Relaxed structures from a DFT study of SiHOC(CH3)(CHC(CH3)(O)) adsorbed on Ni(111)

They can include metastable forms and reference structures, such as a clean host or a free molecule. Learned potentials proposed many of the starting structures, and made any amorphous part.

A slab (C5H8Ni64O2Si, net moment 37.5 μB), relaxed in rev-vdW-DF2 with the first 32 atoms held:
80
Lattice="9.8909 0 0 -4.9455 8.5658 0 0 0 22.5" pbc="T T F"
Ni 0 0 6
Ni 2.473 0 6
Ni 4.946 0 6
Ni 7.418 0 6
Ni -1.236 2.141 6
Ni 1.236 2.141 6
Ni 3.709 2.141 6
Ni 6.182 2.141 6
Ni -2.473 4.283 6
Ni 0 4.283 6
Ni 2.473 4.283 6
Ni 4.946 4.283 6
Ni -3.709 6.424 6
Ni -1.236 6.424 6
Ni 1.236 6.424 6
Ni 3.709 6.424 6
Ni 0 1.428 8.019
Ni 2.473 1.428 8.019
Ni 4.946 1.428 8.019
Ni 7.418 1.428 8.019
Ni -1.236 3.569 8.019
Ni 1.236 3.569 8.019
Ni 3.709 3.569 8.019
Ni 6.182 3.569 8.019
Ni -2.473 5.71 8.019
Ni 0 5.71 8.019
Ni 2.473 5.71 8.019
Ni 4.946 5.71 8.019
Ni -3.709 7.852 8.019
Ni -1.236 7.852 8.019
Ni 1.236 7.852 8.019
Ni 3.709 7.852 8.019
Ni 1.261 0.692 10.048
Ni 6.181 0.715 10.023
Ni 8.668 0.713 10.025
Ni 0.001 2.848 10.007
Ni 2.482 2.845 10.012
Ni 4.954 2.853 10.019
Ni -1.233 4.992 10.031
Ni 1.247 4.987 10.022
Ni 3.718 4.99 10.021
Ni 2.478 7.14 10.015
Ni 4.959 7.134 10.028
Ni 3.695 0.698 10.072
Ni 7.423 2.88 10.063
Ni 6.191 5.01 10.055
Ni -2.466 7.138 10.06
Ni -0.01 7.125 10.051
Ni 9.868 0.01 12.018
Ni -1.226 2.127 12.024
Ni 1.215 2.136 12.009
Ni 6.192 2.137 12.025
Ni 0.054 4.244 11.998
Ni 2.495 4.269 12.05
Ni 4.946 4.269 12.007
Ni 1.282 6.411 12.011
Ni 3.694 6.415 12.005
Ni 0.046 8.563 12.02
Ni 2.483 8.562 12.02
Ni 3.748 2.15 12.058
Ni -2.441 4.266 12.119
Ni -1.156 6.383 12.063
Ni 6.125 6.452 12.111
Ni -2.419 8.547 12.257
O -2.071 5.507 13.665
Si 2.405 2.531 13.822
C -3.219 6.144 14
C -3.26 7.607 14.025
C -2.128 8.485 14.263
H -4.215 8.02 14.372
H 4.939 0.134 14.585
H 5.644 4.343 14.594
H -0.554 6.993 14.57
O 2.49 1.159 14.813
H 2.283 3.545 14.922
C 5.753 5.387 14.924
C -0.825 8.013 14.861
H 4.759 5.854 14.973
H 6.192 5.384 15.939
H -0.933 8.06 15.961

A slab (C5H8Ni64O2Si, net moment 37.6 μB), relaxed in rev-vdW-DF2 with the first 32 atoms held:
80
Lattice="9.8909 0 0 -4.9455 8.5658 0 0 0 22.5" pbc="T T F"
Ni 0 0 6
Ni 2.473 0 6
Ni 4.946 0 6
Ni 7.418 0 6
Ni -1.236 2.141 6
Ni 1.236 2.141 6
Ni 3.709 2.141 6
Ni 6.182 2.141 6
Ni -2.473 4.283 6
Ni 0 4.283 6
Ni 2.473 4.283 6
Ni 4.946 4.283 6
Ni -3.709 6.424 6
Ni -1.236 6.424 6
Ni 1.236 6.424 6
Ni 3.709 6.424 6
Ni 0 1.428 8.019
Ni 2.473 1.428 8.019
Ni 4.946 1.428 8.019
Ni 7.418 1.428 8.019
Ni -1.236 3.569 8.019
Ni 1.236 3.569 8.019
Ni 3.709 3.569 8.019
Ni 6.182 3.569 8.019
Ni -2.473 5.71 8.019
Ni 0 5.71 8.019
Ni 2.473 5.71 8.019
Ni 4.946 5.71 8.019
Ni -3.709 7.852 8.019
Ni -1.236 7.852 8.019
Ni 1.236 7.852 8.019
Ni 3.709 7.852 8.019
Ni 1.259 0.708 10.045
Ni 3.725 0.71 10.035
Ni 6.176 0.702 10.05
Ni 8.662 0.717 10.025
Ni 0.003 2.85 10.021
Ni 4.949 2.847 10.037
Ni 1.235 4.983 10.006
Ni 3.705 4.996 10.023
Ni 6.193 4.995 10.018
Ni -2.451 7.138 10.04
Ni -0.001 7.123 10.036
Ni 2.482 7.14 10.005
Ni 4.955 7.139 10.026
Ni 2.491 2.845 10.061
Ni 7.401 2.842 10.065
Ni -1.232 5.013 10.057
Ni 0.007 0.007 12.026
Ni 2.465 0.017 12.044
Ni 1.216 2.145 12.029
Ni 8.651 2.138 12.03
Ni -2.475 4.289 12.026
Ni 2.464 4.301 12.045
Ni 4.946 4.337 11.995
Ni 1.301 6.414 12
Ni 3.731 6.44 12.028
Ni 6.179 6.427 12.005
Ni 2.521 8.553 12.003
Ni 3.689 2.203 12.083
Ni 6.175 2.161 12.123
Ni -0.019 4.249 12.053
Ni 0.057 8.486 12.077
Ni -1.251 6.414 12.235
O 4.81 1.816 13.663
Si 0.877 5.21 13.822
C -1.127 8.191 13.825
H 2.845 0.192 13.893
C 4.977 0.509 13.99
C -1.269 6.784 14.221
H -3.424 6.892 14.52
H 6.97 0.86 14.693
O -0.181 6.127 14.786
H 1.717 4.669 14.941
H -2.693 5.298 14.879
C -2.541 6.385 14.938
C 6.08 0.284 14.988
H 1.396 7.796 15.101
H 5.736 0.665 15.967
H -2.443 6.662 16.005

A slab (C5H8Ni64O2Si, net moment 37.5 μB), relaxed in rev-vdW-DF2 with the first 32 atoms held:
80
Lattice="9.8909 0 0 -4.9455 8.5658 0 0 0 22.5" pbc="T T F"
Ni 0 0 6
Ni 2.473 0 6
Ni 4.946 0 6
Ni 7.418 0 6
Ni -1.236 2.141 6
Ni 1.236 2.141 6
Ni 3.709 2.141 6
Ni 6.182 2.141 6
Ni -2.473 4.283 6
Ni 0 4.283 6
Ni 2.473 4.283 6
Ni 4.946 4.283 6
Ni -3.709 6.424 6
Ni -1.236 6.424 6
Ni 1.236 6.424 6
Ni 3.709 6.424 6
Ni 0 1.428 8.019
Ni 2.473 1.428 8.019
Ni 4.946 1.428 8.019
Ni 7.418 1.428 8.019
Ni -1.236 3.569 8.019
Ni 1.236 3.569 8.019
Ni 3.709 3.569 8.019
Ni 6.182 3.569 8.019
Ni -2.473 5.71 8.019
Ni 0 5.71 8.019
Ni 2.473 5.71 8.019
Ni 4.946 5.71 8.019
Ni -3.709 7.852 8.019
Ni -1.236 7.852 8.019
Ni 1.236 7.852 8.019
Ni 3.709 7.852 8.019
Ni 1.225 0.713 10.042
Ni 3.711 0.715 10.026
Ni 6.183 0.717 10.004
Ni 8.666 0.7 10.035
Ni 2.459 2.848 10.045
Ni 7.435 2.845 10.049
Ni -0.006 2.852 10.036
Ni 4.948 2.86 10.023
Ni -1.229 4.99 10.037
Ni 3.718 4.992 10.02
Ni -2.473 7.136 10.019
Ni 0.015 7.139 10.024
Ni 2.486 7.125 10.006
Ni 1.23 4.986 10.06
Ni 6.21 4.985 10.065
Ni 4.952 7.154 10.058
Ni 2.491 0.003 12.006
Ni 4.94 0.017 12.029
Ni 3.717 2.148 12.026
Ni 6.15 2.132 12.001
Ni 1.258 2.157 12.046
Ni 2.508 4.286 12.028
Ni 4.963 4.281 12.03
Ni -3.692 6.431 12.027
Ni 1.26 6.442 12.044
Ni -1.223 6.481 11.996
Ni 2.424 8.558 11.998
Ni 8.618 2.063 12.078
Ni -2.449 4.305 12.12
Ni 0.037 4.344 12.083
Ni 3.744 6.391 12.055
Ni -4.918 8.553 12.237
O -1.1 3.965 13.659
C -0.108 1.776 13.835
Si 2.834 7.348 13.82
H 0.867 2.338 13.906
C -1.264 2.66 13.994
C 0.027 0.364 14.22
H 2.182 0.457 14.534
H 6.617 2.986 14.666
O 3.878 8.278 14.784
H 1.991 6.806 14.936
H -3.509 7.434 14.883
C -3.654 8.521 14.944
C 7.517 2.438 14.985
H 7.278 1.382 15.125
H 1.188 0.229 16.011
H 7.843 2.855 15.955

A slab (C5H8Ni64O2Si, net moment 37.8 μB), relaxed in rev-vdW-DF2 with the first 32 atoms held:
80
Lattice="9.8909 0 0 -4.9455 8.5658 0 0 0 22.5" pbc="T T F"
Ni 0 0 6
Ni 2.473 0 6
Ni 4.946 0 6
Ni 7.418 0 6
Ni -1.236 2.141 6
Ni 1.236 2.141 6
Ni 3.709 2.141 6
Ni 6.182 2.141 6
Ni -2.473 4.283 6
Ni 0 4.283 6
Ni 2.473 4.283 6
Ni 4.946 4.283 6
Ni -3.709 6.424 6
Ni -1.236 6.424 6
Ni 1.236 6.424 6
Ni 3.709 6.424 6
Ni 0 1.428 8.019
Ni 2.473 1.428 8.019
Ni 4.946 1.428 8.019
Ni 7.418 1.428 8.019
Ni -1.236 3.569 8.019
Ni 1.236 3.569 8.019
Ni 3.709 3.569 8.019
Ni 6.182 3.569 8.019
Ni -2.473 5.71 8.019
Ni 0 5.71 8.019
Ni 2.473 5.71 8.019
Ni 4.946 5.71 8.019
Ni -3.709 7.852 8.019
Ni -1.236 7.852 8.019
Ni 1.236 7.852 8.019
Ni 3.709 7.852 8.019
Ni 1.237 0.709 10.026
Ni 3.718 0.715 10.015
Ni -0.012 2.831 10.049
Ni 2.472 2.853 10.025
Ni 4.959 2.856 10.023
Ni -1.233 4.986 10.012
Ni 1.248 4.987 10.007
Ni 6.186 4.993 10.019
Ni -2.469 7.131 10.02
Ni 0.002 7.127 10.023
Ni 2.482 7.133 10.032
Ni 6.207 0.7 10.052
Ni 8.661 0.713 10.06
Ni 7.446 2.84 10.073
Ni 3.719 5.021 10.062
Ni 4.95 7.151 10.053
Ni 1.276 2.149 12.018
Ni 3.715 2.136 12.02
Ni 6.154 2.139 12.019
Ni 0.039 4.274 12.012
Ni 2.479 4.267 12.022
Ni 4.952 4.278 12.026
Ni -3.69 6.409 12.006
Ni -1.239 6.409 12.049
Ni 1.201 6.385 11.998
Ni -2.437 8.555 12.006
Ni -0.026 8.552 12.011
Ni 0.079 0.022 12.107
Ni 7.397 4.29 12.055
Ni 3.701 6.406 12.119
Ni 2.412 8.526 12.062
Ni 8.621 2.119 12.261
O 3.331 7.643 13.662
Si -1.162 4.664 13.822
C -0.425 1.177 14.032
C 4.481 8.279 13.995
C 8.336 2.051 14.275
H 0.532 1.588 14.374
H 6.766 0.557 14.576
H 6.212 2.263 14.589
H 5.518 6.478 14.582
O -1.232 3.294 14.818
C 7.032 1.578 14.868
H -1.045 5.681 14.92
C 5.402 7.521 14.918
H -3.498 7.993 14.972
H 4.96 7.508 15.931
H 7.136 1.625 15.968

A slab (C5H8Ni64O2Si, net moment 37.8 μB), relaxed in rev-vdW-DF2 with the first 32 atoms held:
80
Lattice="9.8909 0 0 -4.9455 8.5658 0 0 0 22.5" pbc="T T F"
Ni 0 0 6
Ni 2.473 0 6
Ni 4.946 0 6
Ni 7.418 0 6
Ni -1.236 2.141 6
Ni 1.236 2.141 6
Ni 3.709 2.141 6
Ni 6.182 2.141 6
Ni -2.473 4.283 6
Ni 0 4.283 6
Ni 2.473 4.283 6
Ni 4.946 4.283 6
Ni -3.709 6.424 6
Ni -1.236 6.424 6
Ni 1.236 6.424 6
Ni 3.709 6.424 6
Ni 0 1.428 8.019
Ni 2.473 1.428 8.019
Ni 4.946 1.428 8.019
Ni 7.418 1.428 8.019
Ni -1.236 3.569 8.019
Ni 1.236 3.569 8.019
Ni 3.709 3.569 8.019
Ni 6.182 3.569 8.019
Ni -2.473 5.71 8.019
Ni 0 5.71 8.019
Ni 2.473 5.71 8.019
Ni 4.946 5.71 8.019
Ni -3.709 7.852 8.019
Ni -1.236 7.852 8.019
Ni 1.236 7.852 8.019
Ni 3.709 7.852 8.019
Ni 1.235 0.697 10.05
Ni 3.711 0.712 10.022
Ni 0.009 2.842 10.019
Ni 2.485 2.849 10.018
Ni 4.953 2.859 10.025
Ni 7.419 2.853 10.021
Ni -1.235 4.982 10.004
Ni 1.241 4.99 10.018
Ni -2.485 7.139 10.045
Ni 0.007 7.145 10
Ni 2.482 7.134 10.029
Ni 6.207 0.701 10.051
Ni 8.671 0.697 10.06
Ni 3.72 5.019 10.054
Ni 6.188 5.025 10.057
Ni 4.954 7.144 10.079
Ni 4.939 0.008 12.038
Ni 6.185 2.144 12.015
Ni -1.24 2.174 11.998
Ni 1.26 2.165 12.01
Ni 3.728 2.16 12.033
Ni -2.47 4.286 12.018
Ni 0.001 4.26 12.02
Ni 2.471 4.26 12.014
Ni 4.961 4.279 12.021
Ni -1.206 6.369 11.977
Ni 1.195 6.38 11.994
Ni 2.526 0.035 12.084
Ni 3.679 6.383 12.09
Ni 2.44 8.537 12.076
Ni 0.061 0.062 12.172
Ni -3.697 6.437 12.245
O 3.151 7.516 13.675
Si -1.23 7.564 13.81
C -4.412 8.093 14.102
C 4.081 8.403 14.067
C -3.772 6.769 14.23
H 1.141 0.332 14.533
H 7.55 1.348 14.543
H 4.364 5.55 14.655
H 5.931 4.708 14.845
O -2.478 6.921 14.756
C 8.521 0.984 14.909
H -0.653 1.817 14.928
H -0.271 7.873 14.922
C 5.405 5.664 14.981
H 8.386 0.618 15.943
H 5.42 5.914 16.058
